Relaxed surfaces of AlNO4 (F-43m)

Miller indices refer to the conventional cell with roughly a = 11.2 Å. A slab's termination, or an adsorbate's site, needn't be the most stable one. Unless it was free, the lattice is the bulk crystal's, which may come from another functional.

A (100) slab (8 Al, 8 N and 32 O atoms), relaxed in r2SCAN with the first 24 atoms held:
48
Lattice="7.7575 0 0 0 7.7575 0 0 0 24.4922" pbc="T T F"
Al 3.879 2.56 10.436
O 2.605 3.879 10.404
O 5.153 3.879 10.404
Al 3.879 5.198 10.436
O 2.52 1.077 10.523
O 5.238 1.077 10.523
O 2.52 6.68 10.523
O 5.238 6.68 10.523
N 2.197 0 11.057
N 5.561 0 11.057
O 1.442 0 12.047
O 6.315 0 12.047
O 3.879 2.436 12.445
O 3.879 5.321 12.445
N 3.879 1.682 13.436
N 3.879 6.075 13.436
O 2.802 1.359 13.969
O 4.956 1.359 13.969
O 2.802 6.398 13.969
O 4.956 6.398 13.969
Al 1.319 0 14.056
Al 6.438 0 14.056
O 0 1.274 14.088
O 0 6.483 14.088
O 0 2.402 6.396
O 0 5.355 6.396
N 0 2.537 7.587
N 0 5.221 7.587
O 1.094 2.571 8.262
O 6.663 2.571 8.262
O 1.094 5.187 8.262
O 6.663 5.187 8.262
O 3.879 2.633 8.569
Al 2.498 3.879 8.616
Al 5.259 3.879 8.616
O 3.879 5.124 8.569
O 1.246 0 15.923
O 6.512 0 15.923
Al 0 1.38 15.876
Al 0 6.377 15.876
O 1.308 2.784 16.23
O 6.45 2.784 16.23
O 1.308 4.973 16.23
O 6.45 4.973 16.23
N 1.342 3.879 16.905
N 6.415 3.879 16.905
O 1.477 3.879 18.097
O 6.281 3.879 18.097
